Relaxed structures from a DFT study of an O vacancy near the interface of amorphous HfO2 on amorphous In2O3

They can include metastable forms and reference structures, such as a clean host or a free molecule. Learned potentials proposed many of the starting structures, and made any amorphous part.

A reaction's end (H2Hf40In52O157, charge +2), relaxed in r2SCAN:
251
Lattice="11 0 0 0 11 0 0 0 26.2338" pbc="T T T"
O 10.877 9.492 0.01
Hf 7.715 8.15 0.223
Hf 5.61 5.465 0.341
O 9.524 7.143 0.255
O 5.838 9.463 0.257
O 0.011 4.579 0.412
O 3.919 6.44 0.517
In 9.839 0.242 0.624
O 1.071 0.821 0.574
In 1.826 5.703 0.556
O 7.734 0.883 0.74
O 2.733 3.682 0.988
O 2.801 9.662 1.117
In 5.735 0.331 1.396
In 0.778 2.912 1.423
In 4.326 8.277 1.421
O 3.786 1.262 1.59
O 6.529 7.166 1.65
O 8.667 9.334 1.675
O 9.921 1.986 1.887
In 10.725 8.312 1.899
In 7.937 2.841 2.047
O 5.587 4.585 2.112
O 1.516 7.23 2.077
In 2.137 0.134 2.458
O 6.104 2.001 2.65
In 4.194 3.045 2.703
O 1.019 4.732 2.908
O 8.251 4.671 3.091
O 0.205 10.169 3.066
O 5.634 10.134 3.226
O 1.386 1.932 3.295
In 7.496 9.134 3.345
O 4.269 7.459 3.394
In 6.487 5.913 3.462
In 10.16 5.32 3.621
O 10.027 7.444 3.749
In 2.368 6.401 3.78
In 10.307 1.388 3.908
O 8.264 1.923 4.076
O 3.508 4.468 4.183
O 7.151 7.539 4.525
O 2.684 10.508 4.501
In 6.347 0.9 4.559
O 4.349 1.938 4.649
In 1.58 3.573 4.669
O 10.436 3.384 4.772
In 4.24 8.995 4.858
In 0.787 9.529 5.022
O 7.88 10.372 4.968
O 2.244 7.999 5.28
In 8.286 3.548 5.447
O 6.407 4.952 5.408
O 1.274 5.551 5.569
O 10.725 0.422 5.692
O 9.221 5.453 5.671
In 8.951 7.482 5.671
In 4.807 3.643 5.813
In 3.204 0.811 6.124
O 6.708 2.327 6.216
O 5.103 10.621 6.192
O 1.851 2.53 6.463
O 10.368 8.849 6.481
O 4.608 7.837 6.651
In 8.997 10.512 6.665
In 10.752 4.885 6.991
In 2.612 6.681 6.991
In 6.014 6.261 7.124
O 4.164 5.121 7.231
O 7.554 7.829 7.205
O 9.655 3.033 7.41
In 0.329 1.529 7.516
O 4.224 2.246 7.467
O 1.887 10.842 7.61
In 6.008 1.262 7.848
In 5.724 9.232 7.884
O 1.545 4.988 8.145
O 7.414 10.67 8.125
O 10.066 6.436 8.263
O 10.129 0.043 8.4
In 2.93 3.538 8.453
O 7.283 5.071 8.56
O 1.709 7.66 8.597
In 0.381 9.231 8.57
O 4.721 10.853 9.039
In 8.257 7.093 9.084
O 5.937 7.562 9.158
In 8.699 3.397 9.276
O 1.496 2.111 9.357
In 2.668 0.293 9.584
O 6.647 2.272 9.584
In 0.646 6.055 9.684
O 9.566 8.789 9.717
O 10.4 4.347 9.97
In 8.641 10.726 9.988
O 4.046 4.064 10.112
In 6.036 4.388 10.11
O 1.343 9.955 10.461
O 9.362 1.72 10.624
In 5.598 0.719 10.847
In 0.347 2.876 11.045
O 6.664 9.894 10.981
O 7.825 4.122 11.214
O 7.941 7.172 11.199
In 5.723 7.883 11.221
O 3.622 1.069 11.324
O 3.592 7.385 11.404
O 1.652 4.664 11.508
O 0.487 7.124 11.455
In 3.63 5.328 11.758
O 5.742 5.755 11.753
In 9.681 8.211 11.819
In 1.995 8.595 11.889
O 9.025 10.248 12.083
In 8.284 2.48 12.359
O 6.676 1.169 12.536
O 0.974 1.632 12.735
In 7.821 5.621 12.683
O 10.194 3.689 12.849
In 0.261 5.494 12.95
In 3.063 2.185 12.965
In 10.53 0.031 13.233
O 4.306 3.796 13.155
In 7.183 10.211 13.237
O 5.858 8.521 13.303
O 0.181 9.052 13.301
O 9.524 6.736 13.41
O 3.124 9.208 13.553
O 9.254 1.579 13.994
H 6.468 7.182 13.961
O 7.227 3.683 14.115
O 1.518 4.037 14.271
H 4.055 6.075 14.302
O 6.747 6.318 14.405
O 3.648 1.083 14.621
Hf 0.104 2.683 14.599
O 0.845 6.552 14.689
Hf 5.349 4.299 14.806
O 8.689 9.242 14.75
Hf 4.435 8.3 14.865
In 2.212 10.532 14.859
O 6.907 0.404 15.141
O 0.448 0.577 15.1
Hf 10.468 8.084 15.117
Hf 7.948 2.283 15.559
O 9.669 3.68 15.638
Hf 2.353 5.519 15.579
O 1.214 8.899 15.736
O 3.601 3.931 15.916
O 6.117 8.469 15.919
O 3.862 9.852 16.098
Hf 4.948 0.718 16.206
O 5.89 2.68 16.154
O 9.266 6.573 16.257
O 3.304 7.232 16.256
Hf 7.232 6.961 16.488
Hf 8.107 10.184 16.51
O 9.122 0.954 16.579
O 0.898 2.453 16.585
O 5.823 5.413 16.556
O 10.095 9.556 16.945
Hf 9.392 4.774 17.291
O 1.67 5.081 17.35
Hf 0.065 0.775 17.413
O 8.001 3.288 17.446
Hf 2.224 8.554 17.438
O 6.249 10.788 17.477
O 3.683 1.257 17.633
Hf 2.551 3.128 17.679
O 7.89 8.444 17.746
O 1.561 10.463 17.861
Hf 6.247 4.095 17.988
O 0.622 7.526 18.117
O 7.648 5.702 18.229
O 4.397 3.565 18.512
O 10.588 4.49 18.791
Hf 9.917 8.69 18.834
O 8.465 10.452 18.818
O 1.498 1.71 18.947
O 10.084 1.595 19.038
Hf 6.561 9.732 19.135
O 3.194 9.102 19.18
O 5.85 7.881 19.335
Hf 2.937 0.196 19.396
Hf 1.176 5.87 19.401
O 3.103 6.377 19.486
O 2.129 3.943 19.616
O 9.038 7.267 19.907
O 4.972 10.759 19.922
Hf 0.236 2.961 20.144
O 6.146 4.517 20.055
Hf 7.145 6.454 20.246
O 10.509 9.957 20.248
Hf 8.935 0.644 20.442
Hf 4.113 3.698 20.516
Hf 4.025 7.714 20.494
O 7.206 1.834 20.595
O 0.494 7.463 20.639
O 3.681 1.746 20.756
O 7.195 10.264 21.059
O 0.292 4.944 21.174
O 1.94 10.782 21.199
O 9.584 2.521 21.345
O 8.448 5.161 21.265
O 5.473 6.708 21.487
Hf 5.641 0.808 21.563
Hf 0.854 9.134 21.743
Hf 7.465 3.523 21.835
Hf 9.896 6.564 21.854
O 1.1 2.5 21.981
O 3.208 4.751 21.95
O 7.802 7.604 22.009
O 2.78 8.098 22.019
O 5.381 2.887 22.137
O 9.323 0.152 22.379
O 10.014 8.555 22.638
O 4.253 10.96 22.729
Hf 2.468 1.09 22.833
Hf 8.052 9.586 22.895
Hf 1.325 4.466 23.02
O 6.461 4.828 23.163
O 0.666 6.486 23.19
Hf 10.229 1.814 23.299
Hf 6.472 6.841 23.396
O 6.782 0.356 23.502
O 8.205 2.802 23.517
Hf 4.444 4.423 23.607
O 6.159 8.87 23.622
O 0.806 0.621 23.81
O 3.002 2.845 23.803
O 1.164 9.062 23.819
O 9.235 6.297 23.894
O 4.552 6.465 23.934
O 10.758 3.688 23.998
Hf 2.625 7.333 23.995
O 2.51 5.245 24.495
Hf 5.026 10.322 24.537
Hf 10.48 7.892 24.689
O 8.58 9.024 24.803
O 3.133 0.447 24.868
O 3.533 8.929 24.903
O 9.36 1.146 25.024
Hf 7.433 1.801 25.114
In 9.416 4.786 25.356
O 6.89 6.57 25.412
O 5.007 3.888 25.485
O 5.493 1.132 25.589
O 1.292 7.385 25.601
Hf 1.795 10.092 25.58
In 3.562 2.252 25.877
O 7.838 3.628 26.199

A reaction's end (H2Hf40In52O157, charge +2), relaxed in r2SCAN:
251
Lattice="11 0 0 0 11 0 0 0 26.2338" pbc="T T T"
Hf 7.72 8.132 0.204
Hf 5.583 5.479 0.298
O 9.525 7.17 0.276
O 5.822 9.476 0.258
O 10.957 4.571 0.383
In 1.793 5.672 0.529
O 3.882 6.433 0.499
O 1.036 0.845 0.565
In 9.818 0.233 0.656
O 7.707 0.888 0.75
O 2.686 3.676 0.981
O 2.758 9.684 1.111
In 4.276 8.289 1.346
In 5.695 0.356 1.384
In 0.721 2.911 1.399
O 3.749 1.28 1.581
O 6.478 7.176 1.586
O 8.652 9.375 1.634
O 9.87 2.002 1.911
In 10.73 8.331 1.861
In 7.886 2.877 2.023
O 1.507 7.223 2.031
O 5.567 4.611 2.08
In 2.088 0.166 2.445
O 6.066 2.027 2.64
In 4.169 3.083 2.665
O 0.937 4.733 2.877
O 0.177 10.181 3.034
O 8.165 4.71 3.142
O 5.583 10.198 3.23
O 1.311 1.958 3.3
In 7.475 9.268 3.296
In 6.312 6.049 3.427
O 4.281 7.479 3.356
In 10.105 5.384 3.568
In 2.352 6.441 3.731
O 10.005 7.489 3.699
In 10.242 1.488 3.957
O 8.209 2.017 4.077
O 3.469 4.539 4.118
O 7.1 7.656 4.439
O 2.637 10.587 4.506
In 6.295 0.98 4.582
O 4.293 2.031 4.631
In 1.562 3.612 4.619
In 4.212 9.075 4.794
O 10.39 3.478 4.874
O 7.872 10.472 4.934
In 0.741 9.588 4.998
O 2.214 8.063 5.19
In 8.12 3.749 5.29
O 6.304 5.111 5.379
O 1.268 5.612 5.508
O 9.168 5.569 5.643
In 8.875 7.59 5.573
O 10.693 0.493 5.712
In 4.747 3.744 5.789
In 3.175 0.894 6.132
O 5.061 10.717 6.133
O 6.655 2.48 6.198
O 10.316 8.899 6.449
O 1.818 2.626 6.453
O 4.548 7.963 6.616
In 8.96 10.574 6.664
In 10.741 4.875 6.832
In 2.57 6.771 6.906
In 5.934 6.396 7.144
O 7.528 7.948 7.142
O 4.084 5.238 7.175
O 4.199 2.356 7.44
In 0.294 1.64 7.553
O 1.864 10.971 7.648
O 9.779 3.172 7.655
In 5.652 9.438 7.827
In 6.029 1.492 7.925
O 1.455 5.074 8.12
O 7.377 10.835 8.075
O 10.083 0.14 8.411
In 2.873 3.641 8.407
O 9.772 6.04 8.44
O 1.535 7.747 8.419
O 7.179 5.231 8.579
In 0.414 9.45 8.565
O 4.686 0.024 9.047
In 8.152 7.287 9.054
O 5.884 7.777 9.079
O 1.47 2.213 9.371
In 8.983 4.006 9.424
In 0.54 6.251 9.551
O 9.613 8.813 9.641
In 2.689 0.459 9.655
O 6.55 2.366 9.72
O 4.057 4.185 9.994
In 8.612 10.93 9.983
In 6.075 4.416 10.142
O 1.402 10.028 10.43
O 9.367 1.974 10.611
O 10.631 4.618 10.563
In 5.533 0.9 10.94
O 6.676 10.115 10.885
In 5.65 8.088 11.122
In 0.381 2.735 11.165
O 7.843 7.397 11.169
O 3.518 7.454 11.212
O 7.86 4.379 11.335
O 3.573 1.319 11.422
O 0.552 7.108 11.432
In 3.592 5.386 11.609
O 5.659 5.927 11.617
In 9.691 8.259 11.75
O 1.883 4.253 11.918
In 1.982 8.663 11.883
O 9.095 10.319 11.974
In 8.333 2.663 12.436
O 6.743 1.314 12.554
In 0.115 5.423 12.753
In 7.491 5.992 12.77
O 0.935 1.47 12.852
O 10.255 3.577 13.018
In 2.963 2.52 13.089
O 5.903 8.723 13.149
O 0.219 8.981 13.241
In 7.251 10.35 13.152
O 9.42 6.775 13.339
H 3.688 7.014 13.299
O 4.299 4.173 13.368
O 3.224 9.159 13.506
In 10.418 10.895 13.453
H 4.078 6.479 13.685
O 9.215 1.513 14.046
O 7.267 3.584 14.27
O 1.626 3.77 14.448
O 3.688 1.14 14.621
O 6.255 6.192 14.557
O 0.758 6.349 14.604
O 8.873 9.402 14.582
Hf 0.116 2.542 14.675
Hf 4.723 8.291 14.762
In 2.306 10.513 14.761
Hf 5.477 4.236 14.979
O 6.906 0.325 15.147
Hf 10.484 7.989 15.056
O 0.501 0.457 15.227
Hf 2.28 5.372 15.585
O 1.274 8.793 15.627
Hf 7.99 2.15 15.654
O 9.701 3.543 15.728
O 6.416 8.549 15.808
O 3.439 7.07 15.969
O 3.954 9.752 16.037
O 3.647 3.91 16.05
Hf 4.982 0.658 16.197
O 9.131 6.437 16.171
O 5.951 2.555 16.314
Hf 7.175 6.825 16.533
Hf 8.104 9.997 16.465
O 9.171 0.761 16.608
O 0.919 2.373 16.69
O 5.816 5.277 16.79
O 10.038 9.184 16.846
Hf 9.403 4.685 17.321
O 1.635 5.009 17.349
Hf 2.319 8.466 17.285
Hf 0.12 0.705 17.452
O 6.286 10.716 17.497
O 3.666 1.13 17.629
O 8.085 3.159 17.55
Hf 2.618 3.025 17.7
O 7.842 8.308 17.798
O 1.552 10.308 17.837
Hf 6.325 3.92 18.128
O 0.741 7.437 18.063
O 7.71 5.581 18.306
O 4.461 3.365 18.593
O 10.612 4.436 18.821
Hf 9.987 8.577 18.834
O 8.546 10.313 18.803
O 10.089 1.546 19.045
O 1.521 1.575 19.007
O 3.235 8.979 19.092
Hf 6.608 9.64 19.124
O 5.853 7.795 19.334
Hf 2.957 0.069 19.384
Hf 1.22 5.801 19.379
O 3.164 6.239 19.504
O 2.153 3.85 19.603
O 9.076 7.194 19.921
O 4.98 10.641 19.938
Hf 0.253 2.889 20.141
O 6.155 4.449 20.143
O 10.568 9.897 20.226
Hf 7.167 6.395 20.253
Hf 8.956 0.57 20.422
Hf 4.038 7.638 20.47
O 7.216 1.779 20.574
Hf 4.121 3.606 20.552
O 0.509 7.409 20.581
O 3.698 1.646 20.784
O 7.227 10.216 21.041
O 0.326 4.885 21.178
O 1.983 10.684 21.207
O 8.466 5.102 21.292
O 9.596 2.456 21.352
Hf 5.653 0.733 21.548
O 5.484 6.659 21.5
Hf 0.875 9.059 21.725
Hf 7.476 3.462 21.841
Hf 9.928 6.496 21.842
O 1.116 2.428 21.979
O 3.219 4.699 21.963
O 7.811 7.56 22
O 2.796 8.024 22.009
O 5.394 2.809 22.165
O 9.348 0.089 22.364
O 10.029 8.494 22.62
O 4.273 10.897 22.733
Hf 2.494 1.03 22.815
Hf 8.067 9.532 22.88
Hf 1.346 4.41 23.011
O 6.469 4.773 23.177
O 0.689 6.446 23.165
Hf 10.246 1.745 23.296
Hf 6.48 6.796 23.382
O 6.803 0.308 23.498
O 8.236 2.78 23.537
Hf 4.457 4.375 23.613
O 6.171 8.824 23.632
O 0.831 0.562 23.819
O 2.998 2.803 23.795
O 1.176 9.015 23.805
O 9.257 6.253 23.892
O 10.784 3.617 23.99
O 4.569 6.414 23.969
Hf 2.632 7.29 23.994
O 2.509 5.207 24.498
Hf 5.034 10.285 24.541
Hf 10.48 7.856 24.679
O 8.592 8.99 24.783
O 3.146 0.419 24.86
O 3.529 8.893 24.923
O 9.36 1.089 25.025
Hf 7.432 1.747 25.102
In 9.391 4.688 25.278
O 6.921 6.536 25.394
O 4.978 3.861 25.502
Hf 1.774 10.09 25.54
O 5.483 1.117 25.567
O 1.276 7.346 25.584
In 3.526 2.237 25.864
O 7.818 3.594 26.183
O 10.876 9.496 26.221

A reaction's end (H2Hf40In52O157, charge +2), relaxed in r2SCAN:
251
Lattice="11 0 0 0 11 0 0 0 26.2338" pbc="T T T"
Hf 7.718 8.138 0.206
Hf 5.588 5.483 0.305
O 9.524 7.174 0.276
O 5.823 9.48 0.262
O 10.959 4.574 0.389
In 1.797 5.675 0.526
O 3.887 6.44 0.5
O 1.036 0.847 0.569
In 9.818 0.237 0.655
O 7.708 0.896 0.752
O 2.689 3.682 0.986
O 2.764 9.687 1.112
In 5.697 0.358 1.389
In 0.724 2.912 1.4
In 4.281 8.291 1.359
O 3.751 1.286 1.588
O 6.485 7.178 1.599
O 8.652 9.379 1.64
O 9.87 2.005 1.919
In 10.728 8.328 1.863
In 7.885 2.874 2.028
O 1.51 7.224 2.035
O 5.565 4.613 2.088
In 2.092 0.163 2.45
O 6.067 2.024 2.654
In 4.171 3.083 2.679
O 0.937 4.736 2.889
O 0.183 10.175 3.038
O 8.156 4.699 3.157
O 5.581 10.193 3.236
O 1.315 1.957 3.298
In 7.471 9.255 3.298
In 6.304 6.041 3.446
O 4.282 7.474 3.369
In 10.097 5.377 3.574
In 2.348 6.437 3.738
O 10.004 7.484 3.707
In 10.247 1.488 3.96
O 8.209 2.005 4.095
O 3.474 4.534 4.134
O 7.098 7.648 4.451
O 2.642 10.577 4.511
In 6.294 0.969 4.592
In 1.564 3.607 4.624
O 4.296 2.025 4.655
In 4.213 9.064 4.814
O 10.39 3.475 4.878
O 7.86 10.453 4.946
In 0.742 9.579 4.999
O 2.22 8.055 5.208
In 8.114 3.735 5.305
O 6.299 5.096 5.41
O 1.274 5.606 5.524
O 9.164 5.559 5.649
In 8.87 7.58 5.586
O 10.698 0.488 5.712
In 4.733 3.73 5.822
In 3.166 0.892 6.139
O 6.642 2.464 6.222
O 5.059 10.714 6.156
O 1.818 2.604 6.438
O 10.311 8.898 6.453
O 4.557 7.941 6.642
In 8.967 10.585 6.66
In 10.741 4.858 6.832
In 2.568 6.753 6.922
O 4.08 5.219 7.21
In 5.934 6.357 7.195
O 7.523 7.902 7.162
O 4.175 2.358 7.509
In 0.302 1.645 7.555
O 9.76 3.158 7.649
O 1.859 10.957 7.644
In 5.675 9.396 7.834
In 6.001 1.443 7.929
O 1.443 5.039 8.136
O 7.386 10.815 8.077
O 10.092 0.136 8.414
O 9.757 6.026 8.43
O 1.512 7.718 8.422
In 2.907 3.675 8.518
In 0.414 9.434 8.55
O 7.136 5.184 8.691
In 8.16 7.269 9.084
O 5.93 7.737 9.117
O 4.69 10.957 9.055
O 1.477 2.217 9.377
In 8.937 4.003 9.405
In 2.684 0.434 9.631
In 0.525 6.221 9.561
O 9.627 8.792 9.646
O 6.475 2.328 9.741
In 8.629 10.913 9.984
O 4.013 4.453 10.086
In 6.002 4.329 10.242
O 1.383 10.021 10.421
O 9.34 1.973 10.603
O 10.562 4.621 10.567
O 6.725 10.089 10.858
In 5.529 0.83 10.96
In 0.349 2.753 11.147
O 3.594 7.533 11.134
In 5.684 8.162 11.133
O 7.902 7.347 11.216
O 3.571 1.299 11.37
O 7.78 4.33 11.368
O 0.635 7.072 11.449
In 9.765 8.267 11.744
In 3.487 5.534 11.826
O 5.665 6.016 11.842
O 1.866 4.24 11.871
In 2.031 8.666 11.86
O 9.117 10.312 11.977
In 8.328 2.603 12.448
O 6.753 1.245 12.558
O 0.933 1.504 12.83
In 0.226 5.407 12.823
In 7.777 5.904 12.8
H 5.553 6.026 12.821
In 2.978 2.494 13.043
O 10.217 3.619 13.025
O 5.869 8.753 13.145
O 4.491 3.947 13.179
O 0.252 8.993 13.238
In 7.284 10.306 13.195
O 9.56 6.796 13.351
In 10.453 10.905 13.441
O 3.208 9.208 13.487
H 3.521 6.371 13.74
O 9.253 1.505 14.056
O 7.332 3.519 14.262
O 1.63 3.839 14.389
O 6.343 6.078 14.408
O 3.698 1.145 14.6
O 8.87 9.379 14.587
Hf 0.136 2.581 14.659
O 0.758 6.36 14.694
Hf 4.602 8.242 14.693
In 2.306 10.541 14.769
Hf 5.503 4.154 14.894
Hf 10.511 8.002 15.083
O 6.935 0.317 15.155
O 0.51 0.49 15.22
Hf 2.373 5.45 15.537
O 1.287 8.832 15.637
Hf 8.017 2.131 15.675
O 9.717 3.538 15.745
O 6.33 8.483 15.731
O 3.674 3.908 15.947
O 3.943 9.756 16.007
O 9.12 6.438 16.14
O 3.454 7.131 16.117
Hf 4.983 0.636 16.179
O 5.967 2.542 16.292
Hf 7.154 6.832 16.472
Hf 8.107 9.987 16.467
O 9.188 0.738 16.628
O 0.95 2.409 16.654
O 5.832 5.267 16.691
O 10.03 9.15 16.857
Hf 9.39 4.709 17.309
O 1.75 5.038 17.341
Hf 2.332 8.493 17.305
Hf 0.146 0.75 17.444
O 6.288 10.699 17.481
O 3.682 1.139 17.609
O 8.085 3.168 17.556
Hf 2.628 3.078 17.664
O 7.783 8.31 17.751
O 1.537 10.34 17.861
Hf 6.318 3.949 18.082
O 0.754 7.445 18.056
O 7.682 5.602 18.281
O 4.458 3.404 18.561
O 10.641 4.458 18.775
O 8.555 10.293 18.809
Hf 10.023 8.588 18.855
O 1.536 1.623 18.978
O 10.102 1.559 19.043
O 3.236 9.009 19.111
Hf 6.611 9.643 19.12
Hf 2.966 0.106 19.376
Hf 1.243 5.815 19.355
O 5.85 7.814 19.359
O 3.182 6.255 19.533
O 2.163 3.872 19.6
O 9.065 7.212 19.903
O 4.991 10.671 19.924
Hf 0.262 2.915 20.131
O 6.158 4.459 20.117
Hf 7.161 6.401 20.241
O 10.572 9.922 20.245
Hf 8.967 0.576 20.42
Hf 4.125 3.635 20.533
Hf 4.045 7.662 20.486
O 7.229 1.787 20.578
O 0.498 7.442 20.559
O 3.707 1.671 20.77
O 7.228 10.228 21.042
O 0.326 4.906 21.158
O 1.987 10.71 21.203
O 9.605 2.47 21.346
O 8.469 5.115 21.279
Hf 5.657 0.752 21.538
O 5.485 6.657 21.503
Hf 0.882 9.08 21.73
Hf 7.482 3.474 21.834
Hf 9.927 6.516 21.831
O 1.124 2.45 21.97
O 3.223 4.705 21.962
O 7.814 7.568 21.997
O 2.793 8.046 22.018
O 5.399 2.829 22.153
O 9.345 0.106 22.367
O 10.03 8.509 22.619
O 4.279 10.918 22.731
Hf 2.497 1.05 22.812
Hf 8.066 9.545 22.879
Hf 1.347 4.43 23
O 0.695 6.463 23.147
O 6.478 4.783 23.177
Hf 10.248 1.762 23.292
Hf 6.481 6.806 23.379
O 6.806 0.319 23.506
O 8.238 2.789 23.532
Hf 4.463 4.384 23.606
O 6.169 8.835 23.627
O 0.833 0.579 23.811
O 3.008 2.813 23.796
O 1.173 9.029 23.812
O 9.264 6.263 23.889
O 10.787 3.636 23.983
O 4.568 6.424 23.964
Hf 2.632 7.301 23.996
O 2.506 5.216 24.494
Hf 5.035 10.297 24.538
Hf 10.478 7.869 24.677
O 8.589 8.998 24.785
O 3.146 0.43 24.862
O 3.529 8.905 24.921
O 9.366 1.106 25.028
Hf 7.436 1.756 25.099
In 9.395 4.701 25.281
O 6.917 6.546 25.397
O 4.983 3.872 25.501
Hf 1.777 10.101 25.544
O 5.485 1.125 25.574
O 1.271 7.347 25.582
In 3.535 2.248 25.866
O 7.821 3.604 26.187
O 10.877 9.502 26.225

A reaction's end (H2Hf40In52O157, charge +2), relaxed in r2SCAN:
251
Lattice="11 0 0 0 11 0 0 0 26.2338" pbc="T T T"
Hf 7.715 8.137 0.204
Hf 5.574 5.485 0.297
O 9.52 7.175 0.277
O 5.817 9.481 0.256
O 10.951 4.575 0.382
In 1.787 5.676 0.532
O 3.874 6.439 0.498
O 1.032 0.849 0.563
In 9.813 0.237 0.655
O 7.702 0.891 0.748
O 2.681 3.681 0.979
O 2.754 9.69 1.109
In 4.273 8.294 1.347
In 5.69 0.361 1.382
In 0.717 2.915 1.396
O 3.744 1.285 1.58
O 6.47 7.182 1.585
O 8.647 9.38 1.633
O 9.865 2.006 1.91
In 10.724 8.336 1.861
In 7.882 2.882 2.021
O 1.502 7.231 2.032
O 5.561 4.617 2.078
In 2.084 0.171 2.444
O 6.062 2.032 2.638
In 4.164 3.088 2.664
O 0.933 4.74 2.875
O 0.172 10.187 3.034
O 8.159 4.715 3.14
O 5.578 10.203 3.228
O 1.307 1.964 3.298
In 7.47 9.274 3.296
In 6.307 6.054 3.426
O 4.276 7.484 3.356
In 10.1 5.389 3.567
In 2.347 6.447 3.732
O 10 7.495 3.699
In 10.237 1.493 3.956
O 8.204 2.023 4.076
O 3.464 4.544 4.117
O 7.096 7.661 4.438
O 2.632 10.592 4.504
In 6.29 0.985 4.58
O 4.289 2.037 4.63
In 1.557 3.618 4.617
In 4.207 9.08 4.794
O 10.386 3.484 4.871
O 7.866 10.478 4.933
In 0.735 9.595 4.998
O 2.209 8.069 5.19
In 8.115 3.755 5.288
O 6.3 5.116 5.379
O 1.263 5.618 5.508
O 9.164 5.574 5.641
In 8.87 7.595 5.573
O 10.688 0.499 5.711
In 4.742 3.75 5.787
In 3.17 0.9 6.13
O 5.056 10.722 6.13
O 6.651 2.486 6.197
O 10.31 8.906 6.448
O 1.813 2.632 6.452
O 4.543 7.969 6.617
In 8.955 10.58 6.663
In 10.735 4.882 6.831
In 2.565 6.777 6.906
In 5.929 6.402 7.144
O 7.523 7.953 7.141
O 4.079 5.244 7.174
O 4.194 2.362 7.439
In 0.289 1.646 7.552
O 1.859 10.976 7.646
O 9.773 3.178 7.654
In 5.648 9.444 7.825
In 6.024 1.5 7.925
O 1.449 5.079 8.12
O 7.372 10.842 8.073
O 10.078 0.147 8.41
In 2.869 3.648 8.406
O 9.764 6.046 8.438
O 1.524 7.752 8.417
O 7.172 5.237 8.582
In 0.406 9.456 8.563
O 4.684 0.031 9.045
In 8.145 7.294 9.056
O 5.883 7.785 9.078
O 1.467 2.22 9.37
In 8.973 4.012 9.421
In 0.532 6.256 9.55
O 9.605 8.82 9.642
In 2.685 0.463 9.651
O 6.545 2.375 9.719
O 4.052 4.193 9.993
In 8.608 10.937 9.982
In 6.068 4.424 10.148
O 1.396 10.035 10.428
O 9.361 1.983 10.609
O 10.621 4.624 10.561
In 5.53 0.911 10.941
O 6.672 10.127 10.887
In 5.639 8.098 11.12
In 0.377 2.745 11.162
O 7.834 7.405 11.171
O 3.513 7.465 11.178
O 7.851 4.39 11.338
O 3.568 1.317 11.42
O 0.542 7.113 11.431
In 3.584 5.402 11.602
O 5.648 5.939 11.625
In 9.682 8.264 11.751
O 1.876 4.27 11.917
In 1.98 8.662 11.87
O 9.092 10.327 11.973
In 8.33 2.675 12.436
O 6.738 1.327 12.558
O 0.931 1.479 12.845
In 0.107 5.429 12.754
In 7.475 6.001 12.776
O 10.252 3.583 13.018
In 2.96 2.52 13.085
O 5.896 8.736 13.147
O 0.216 8.986 13.24
In 7.248 10.361 13.151
O 4.311 4.152 13.348
O 9.407 6.779 13.341
In 10.418 10.902 13.449
H 3.465 6.94 13.454
O 3.213 9.115 13.514
H 3.942 6.396 13.699
O 9.212 1.52 14.044
O 7.271 3.615 14.276
O 1.625 3.777 14.445
O 3.682 1.129 14.614
O 6.19 6.221 14.551
O 0.75 6.355 14.606
O 8.871 9.409 14.581
Hf 0.117 2.546 14.672
Hf 4.734 8.264 14.756
In 2.309 10.496 14.756
Hf 5.465 4.237 14.974
O 6.905 0.33 15.145
Hf 10.479 7.997 15.055
O 0.506 0.458 15.219
Hf 7.988 2.156 15.649
Hf 2.268 5.38 15.593
O 1.268 8.794 15.632
O 9.703 3.546 15.729
O 6.419 8.555 15.804
O 3.642 3.919 16.045
O 3.43 7.071 15.999
O 3.962 9.742 16.029
Hf 4.978 0.651 16.19
O 9.118 6.438 16.167
O 5.946 2.556 16.304
Hf 7.17 6.831 16.539
Hf 8.101 10.002 16.464
O 9.169 0.766 16.604
O 0.919 2.374 16.685
O 5.819 5.276 16.786
O 10.031 9.184 16.847
Hf 9.399 4.687 17.32
Hf 2.319 8.464 17.288
Hf 0.119 0.707 17.447
O 1.623 5.005 17.353
O 8.082 3.16 17.547
O 6.283 10.718 17.495
O 3.663 1.13 17.622
Hf 2.614 3.025 17.699
O 7.835 8.31 17.8
O 1.548 10.311 17.839
Hf 6.322 3.92 18.125
O 0.737 7.437 18.064
O 7.706 5.582 18.308
O 4.457 3.366 18.59
O 10.604 4.437 18.823
Hf 9.986 8.579 18.836
O 8.542 10.315 18.801
O 10.089 1.546 19.043
O 1.519 1.579 19.003
O 3.232 8.982 19.095
Hf 6.604 9.643 19.124
O 5.848 7.798 19.335
Hf 2.953 0.072 19.382
Hf 1.214 5.802 19.381
O 3.159 6.241 19.504
O 2.149 3.851 19.603
O 9.072 7.197 19.921
O 4.977 10.646 19.935
Hf 0.249 2.89 20.139
O 6.151 4.451 20.14
O 10.562 9.899 20.228
Hf 7.163 6.397 20.253
Hf 8.953 0.572 20.421
Hf 4.033 7.639 20.471
O 7.213 1.781 20.572
Hf 4.117 3.609 20.551
O 0.504 7.413 20.581
O 3.693 1.649 20.783
O 7.223 10.218 21.04
O 0.322 4.888 21.178
O 1.979 10.687 21.205
O 9.592 2.458 21.349
O 8.461 5.105 21.292
Hf 5.649 0.736 21.547
O 5.48 6.661 21.5
Hf 0.872 9.062 21.726
Hf 7.472 3.464 21.84
Hf 9.923 6.5 21.842
O 1.111 2.431 21.977
O 3.215 4.702 21.962
O 7.807 7.563 21.999
O 2.792 8.026 22.01
O 5.39 2.812 22.163
O 9.344 0.092 22.363
O 10.025 8.497 22.62
O 4.269 10.899 22.731
Hf 2.49 1.034 22.813
Hf 8.063 9.535 22.88
Hf 1.342 4.413 23.011
O 6.466 4.775 23.176
O 0.684 6.448 23.165
Hf 10.242 1.748 23.294
Hf 6.477 6.799 23.383
O 6.798 0.311 23.496
O 8.233 2.782 23.535
Hf 4.453 4.379 23.611
O 6.167 8.827 23.631
O 0.827 0.564 23.817
O 2.994 2.807 23.793
O 1.172 9.018 23.806
O 9.25 6.257 23.892
O 10.78 3.62 23.989
O 4.567 6.416 23.971
Hf 2.627 7.293 23.996
O 2.505 5.209 24.496
Hf 5.03 10.288 24.54
Hf 10.475 7.859 24.679
O 8.587 8.993 24.782
O 3.142 0.422 24.858
O 3.524 8.897 24.922
O 9.356 1.091 25.024
Hf 7.429 1.75 25.1
In 9.386 4.691 25.277
O 6.917 6.539 25.395
O 4.973 3.865 25.501
Hf 1.769 10.095 25.539
O 5.479 1.121 25.565
O 1.27 7.348 25.584
In 3.522 2.241 25.863
O 7.815 3.596 26.181
O 10.872 9.501 26.22
